Relaxed structures: P42/mnm SnO2(100) on Ia-3 AgSbF6(100)

6 cells of SnO2(100) on 1 of AgSbF6(100), with [001] along [001]; the film is strained by +0.9% and −0.3% in the plane and −0.6% along its normal. The learned potential PET-MAD placed the film on the substrate, for up to three pairs of terminations. DFT then relaxed up to 6 Å on each side of the interface, with the rest of the substrate held and the rest of the film rigid, and the same atoms of each slab alone.

The interface (16 Ag, 96 F, 96 O, 16 Sb and 48 Sn atoms), relaxed in r2SCAN+rVV10:
272
Lattice="9.5874 0 0 0 9.5874 0 0 0 51.2" pbc="T T F"
F 8.573 4.522 6.545
F 5.803 5.048 6.531
F 3.6 0.522 6.619
Ag 7.085 2.76 6.579
Ag 7.288 6.815 6.608
F 1.197 9.054 6.625
F 9.157 1.594 6.847
F 5.216 7.994 6.829
F 4.161 3.137 7.029
F 0.634 6.43 7.024
F 6.161 0.838 7.249
F 8.225 8.738 7.254
F 1.476 3.79 7.355
F 3.311 5.788 7.362
Sb 0.107 0.149 7.972
Sb 4.628 4.653 8.034
Sb 0.164 4.925 8.039
Sb 4.688 9.434 7.967
F 1.503 1.18 8.738
F 6.129 3.644 8.716
F 8.264 5.944 8.737
F 3.296 8.403 8.737
F 8.998 3.462 9.007
F 5.382 6.12 8.999
F 4.327 1.299 9.152
F 0.467 8.282 9.152
F 8.48 0.787 9.312
F 5.905 8.799 9.304
F 1.195 5.427 9.548
F 3.61 4.159 9.554
Ag 7.347 2.514 10.546
Ag 2.613 2.215 10.596
Ag 7.018 7.061 10.551
Ag 2.176 7.374 10.599
F 1.093 0.587 11.454
F 5.887 4.206 11.454
F 8.494 5.381 11.454
F 3.7 9 11.454
F 5.381 1.442 11.802
F 0.587 3.352 11.802
F 4.206 6.236 11.802
F 9 8.146 11.802
F 8.146 1.093 12.308
F 3.352 3.7 12.308
F 1.442 5.887 12.308
F 6.236 8.494 12.308
Sb 0 0 12.895
Sb 4.794 0 12.895
Sb 0 4.794 12.895
Sb 4.794 4.794 12.895
F 3.352 1.093 13.483
F 8.146 3.7 13.483
F 6.236 5.887 13.483
F 1.442 8.494 13.483
F 0.587 1.442 13.989
F 5.381 3.352 13.989
F 9 6.236 13.989
F 4.207 8.146 13.989
F 5.887 0.587 14.337
F 1.093 4.207 14.337
F 3.7 5.381 14.337
F 8.494 9 14.337
Ag 2.397 2.397 15.292
Ag 7.191 2.397 15.292
Ag 2.397 7.191 15.292
Ag 7.191 7.191 15.292
F 3.7 0.587 16.247
F 8.494 4.206 16.247
F 5.887 5.381 16.247
F 1.093 9 16.247
F 9 1.442 16.596
F 4.207 3.352 16.596
F 0.587 6.236 16.596
F 5.381 8.146 16.596
F 6.236 1.093 17.102
F 1.442 3.7 17.102
F 3.352 5.887 17.102
F 8.146 8.494 17.102
Sb 0 0 17.689
Sb 4.794 0 17.689
Sb 0 4.794 17.689
Sb 4.794 4.794 17.689
F 1.442 1.093 18.276
F 6.236 3.7 18.276
F 8.146 5.887 18.276
F 3.352 8.494 18.276
F 4.206 1.442 18.782
F 9 3.352 18.782
F 5.381 6.236 18.782
F 0.587 8.146 18.782
F 8.494 0.587 19.131
F 3.7 4.207 19.131
F 1.093 5.381 19.131
F 5.887 9 19.131
Ag 2.167 2.641 19.946
Ag 7.307 7.296 20.006
Ag 7.188 2.332 20.193
Ag 2.396 7.257 20.218
F 1.019 0.704 20.819
F 8.367 5.358 21.007
F 5.858 4.044 21.175
F 3.988 8.898 21.199
F 9.081 8.196 21.44
F 0.375 3.318 21.48
F 4.062 5.995 21.491
F 5.64 1.245 21.815
F 3.383 3.397 21.939
F 1.329 5.703 21.962
F 6.41 8.229 22.025
F 8.209 1.035 22.114
Sb 0.203 0.071 22.412
Sb 9.341 4.773 22.533
Sb 4.727 4.599 22.59
F 1.784 8.576 22.558
Sb 5.028 9.299 22.742
F 7.891 3.749 23.122
F 0.989 1.516 23.323
F 6.027 5.743 23.283
F 3.647 0.787 23.471
F 8.896 6.337 23.465
F 4.244 7.846 23.677
F 5.221 3.247 23.821
F 3.387 5.042 23.919
F 0.699 4.185 24.108
F 9.279 8.967 24.11
Ag 1.913 7.084 24.184
F 6.158 9.563 24.271
Ag 2.749 2.751 24.593
O 1.668 1.286 25.996
O 8.023 1.412 25.968
O 8.036 6.024 25.954
O 4.821 6.065 25.996
O 4.71 1.439 26.076
O 1.646 6.112 26.066
Sn 6.397 0.68 26.832
Sn 9.584 0.633 26.913
Sn 6.432 5.406 26.941
Sn 0.013 5.374 26.976
Sn 3.259 5.373 27.004
Sn 3.217 0.577 27.057
O 4.845 9.057 27.739
O 7.998 9.085 27.725
O 1.63 4.253 27.769
O 4.84 4.269 27.817
O 8.01 4.275 27.82
O 1.596 9.067 27.779
O 6.411 1.943 28.453
O 0.037 1.96 28.456
O 3.203 1.955 28.521
O 0.026 6.755 28.458
O 3.226 6.764 28.466
O 6.429 6.76 28.451
Sn 4.828 2.927 29.343
Sn 8.007 2.916 29.327
Sn 1.62 7.73 29.333
Sn 4.834 7.737 29.32
Sn 8.015 7.755 29.303
Sn 1.615 2.943 29.356
O 3.221 3.892 30.244
O 0.028 8.681 30.238
O 3.226 8.698 30.217
O 6.42 8.684 30.237
O 0.018 3.876 30.251
O 6.42 3.863 30.266
O 1.619 1.472 30.783
O 4.822 1.466 30.776
O 8.018 1.462 30.767
O 1.624 6.268 30.77
O 4.821 6.268 30.765
O 8.018 6.273 30.761
Sn 0.027 0.552 31.693
Sn 3.222 0.552 31.693
Sn 6.418 0.552 31.693
Sn 0.027 5.346 31.693
Sn 3.222 5.346 31.693
Sn 6.418 5.346 31.693
O 1.624 4.469 32.661
O 4.82 4.469 32.661
O 8.015 4.469 32.661
O 1.624 9.263 32.661
O 4.82 9.263 32.661
O 8.015 9.263 32.661
O 0.026 2.073 33.086
O 3.222 2.073 33.086
O 6.418 2.073 33.086
O 0.026 6.867 33.086
O 3.222 6.867 33.086
O 6.418 6.867 33.086
Sn 1.625 2.949 34.055
Sn 4.82 2.949 34.055
Sn 8.016 2.949 34.055
Sn 1.625 7.743 34.055
Sn 4.82 7.743 34.055
Sn 8.016 7.743 34.055
O 0.027 3.828 35.021
O 3.223 3.828 35.021
O 6.419 3.828 35.021
O 0.027 8.622 35.021
O 3.223 8.622 35.021
O 6.419 8.622 35.021
O 1.625 1.429 35.45
O 4.821 1.429 35.45
O 8.016 1.429 35.45
O 1.625 6.223 35.45
O 4.821 6.223 35.45
O 8.016 6.223 35.45
Sn 0.027 0.552 36.417
Sn 3.222 0.552 36.417
Sn 6.418 0.552 36.417
Sn 0.027 5.346 36.417
Sn 3.222 5.346 36.417
Sn 6.418 5.346 36.417
O 1.624 4.469 37.385
O 4.82 4.469 37.385
O 8.015 4.469 37.385
O 1.624 9.263 37.385
O 4.82 9.263 37.385
O 8.015 9.263 37.385
O 0.026 2.073 37.81
O 3.222 2.073 37.81
O 6.418 2.073 37.81
O 0.026 6.867 37.81
O 3.222 6.867 37.81
O 6.418 6.867 37.81
Sn 1.625 2.949 38.78
Sn 4.82 2.949 38.78
Sn 8.016 2.949 38.78
Sn 1.625 7.743 38.78
Sn 4.82 7.743 38.78
Sn 8.016 7.743 38.78
O 0.027 3.853 39.718
O 3.223 3.853 39.718
O 6.419 3.853 39.718
O 0.027 8.647 39.718
O 3.223 8.647 39.718
O 6.419 8.647 39.718
O 1.625 1.464 40.206
O 4.82 1.464 40.206
O 8.016 1.464 40.206
O 1.625 6.258 40.206
O 4.82 6.258 40.206
O 8.016 6.258 40.206
Sn 0.026 0.546 41.139
Sn 3.222 0.546 41.139
Sn 6.418 0.546 41.139
Sn 0.026 5.339 41.139
Sn 3.222 5.339 41.139
Sn 6.418 5.339 41.139
O 1.624 4.391 42.048
O 4.82 4.391 42.048
O 8.016 4.391 42.048
O 1.624 9.185 42.048
O 4.82 9.185 42.048
O 8.016 9.185 42.048
O 0.027 1.917 42.651
O 3.222 1.917 42.651
O 6.418 1.917 42.651
O 0.027 6.711 42.651
O 3.222 6.711 42.651
O 6.418 6.711 42.651
Sn 1.623 3.006 43.532
Sn 4.819 3.006 43.532
Sn 8.015 3.006 43.532
Sn 1.623 7.8 43.532
Sn 4.819 7.8 43.532
Sn 8.015 7.8 43.532
O 0.025 3.586 44.577
O 3.221 3.586 44.577
O 6.417 3.586 44.577
O 0.025 8.38 44.577
O 3.221 8.38 44.577
O 6.417 8.38 44.577

The strained slab of P42/mnm SnO2(100) alone (96 O and 48 Sn atoms), relaxed in r2SCAN+rVV10:
144
Lattice="9.5874 0 0 0 9.5874 0 0 0 32" pbc="T T F"
O 1.645 1.218 6.671
O 4.84 1.218 6.671
O 8.036 1.218 6.671
O 1.644 6.011 6.672
O 4.84 6.011 6.672
O 8.036 6.011 6.672
Sn 0.047 0.625 7.711
Sn 3.242 0.625 7.712
Sn 6.438 0.625 7.711
Sn 0.046 5.419 7.712
Sn 3.242 5.419 7.711
Sn 6.438 5.419 7.712
O 1.645 4.319 8.585
O 4.84 4.319 8.585
O 8.036 4.319 8.585
O 1.645 9.113 8.585
O 4.84 9.114 8.585
O 8.036 9.114 8.586
O 0.047 2.002 9.194
O 3.243 2.003 9.195
O 6.439 2.003 9.194
O 0.047 6.796 9.195
O 3.242 6.796 9.195
O 6.438 6.796 9.195
Sn 1.644 2.957 10.1
Sn 4.841 2.957 10.1
Sn 8.037 2.957 10.1
Sn 1.645 7.751 10.1
Sn 4.84 7.751 10.1
Sn 8.036 7.751 10.1
O 0.047 3.877 11.032
O 3.243 3.877 11.031
O 6.439 3.877 11.031
O 0.047 8.671 11.031
O 3.242 8.671 11.031
O 6.438 8.671 11.031
O 1.645 1.472 11.518
O 4.841 1.472 11.518
O 8.037 1.472 11.518
O 1.645 6.266 11.518
O 4.841 6.266 11.518
O 8.037 6.266 11.518
Sn 0.047 0.566 12.457
Sn 3.243 0.566 12.457
Sn 6.439 0.566 12.457
Sn 0.047 5.359 12.457
Sn 3.243 5.359 12.457
Sn 6.439 5.359 12.457
O 1.644 4.483 13.424
O 4.84 4.483 13.424
O 8.036 4.483 13.424
O 1.644 9.276 13.424
O 4.84 9.276 13.424
O 8.036 9.276 13.424
O 0.047 2.086 13.85
O 3.243 2.086 13.85
O 6.439 2.086 13.85
O 0.047 6.88 13.85
O 3.243 6.88 13.85
O 6.439 6.88 13.85
Sn 1.645 2.963 14.819
Sn 4.841 2.963 14.819
Sn 8.037 2.963 14.819
Sn 1.645 7.756 14.819
Sn 4.841 7.756 14.819
Sn 8.037 7.756 14.819
O 0.048 3.842 15.785
O 3.244 3.842 15.785
O 6.44 3.842 15.785
O 0.048 8.636 15.785
O 3.244 8.636 15.785
O 6.44 8.636 15.785
O 1.645 1.443 16.214
O 4.841 1.443 16.214
O 8.037 1.443 16.214
O 1.645 6.236 16.214
O 4.841 6.236 16.214
O 8.037 6.236 16.214
Sn 0.047 0.566 17.181
Sn 3.243 0.566 17.181
Sn 6.439 0.566 17.181
Sn 0.047 5.359 17.181
Sn 3.243 5.359 17.181
Sn 6.439 5.359 17.181
O 1.644 4.483 18.149
O 4.84 4.483 18.149
O 8.036 4.483 18.149
O 1.644 9.276 18.149
O 4.84 9.276 18.149
O 8.036 9.276 18.149
O 0.047 2.086 18.574
O 3.243 2.086 18.574
O 6.439 2.086 18.574
O 0.047 6.88 18.574
O 3.243 6.88 18.574
O 6.439 6.88 18.574
Sn 1.645 2.963 19.544
Sn 4.841 2.963 19.544
Sn 8.037 2.963 19.544
Sn 1.645 7.756 19.544
Sn 4.841 7.756 19.544
Sn 8.037 7.756 19.544
O 0.048 3.866 20.482
O 3.243 3.866 20.482
O 6.439 3.866 20.482
O 0.048 8.66 20.482
O 3.243 8.66 20.482
O 6.439 8.66 20.482
O 1.645 1.478 20.97
O 4.841 1.478 20.97
O 8.037 1.478 20.97
O 1.645 6.272 20.97
O 4.841 6.272 20.97
O 8.037 6.272 20.97
Sn 0.047 0.559 21.903
Sn 3.243 0.559 21.903
Sn 6.439 0.559 21.903
Sn 0.047 5.353 21.903
Sn 3.243 5.353 21.903
Sn 6.439 5.353 21.903
O 1.645 4.405 22.812
O 4.84 4.405 22.812
O 8.036 4.405 22.812
O 1.645 9.198 22.812
O 4.84 9.198 22.812
O 8.036 9.198 22.812
O 0.047 1.931 23.415
O 3.243 1.931 23.415
O 6.439 1.931 23.415
O 0.047 6.724 23.415
O 3.243 6.724 23.415
O 6.439 6.724 23.415
Sn 1.644 3.019 24.296
Sn 4.839 3.019 24.296
Sn 8.035 3.019 24.296
Sn 1.644 7.813 24.296
Sn 4.839 7.813 24.296
Sn 8.035 7.813 24.296
O 0.046 3.6 25.341
O 3.242 3.6 25.341
O 6.438 3.6 25.341
O 0.046 8.393 25.341
O 3.242 8.393 25.341
O 6.438 8.393 25.341
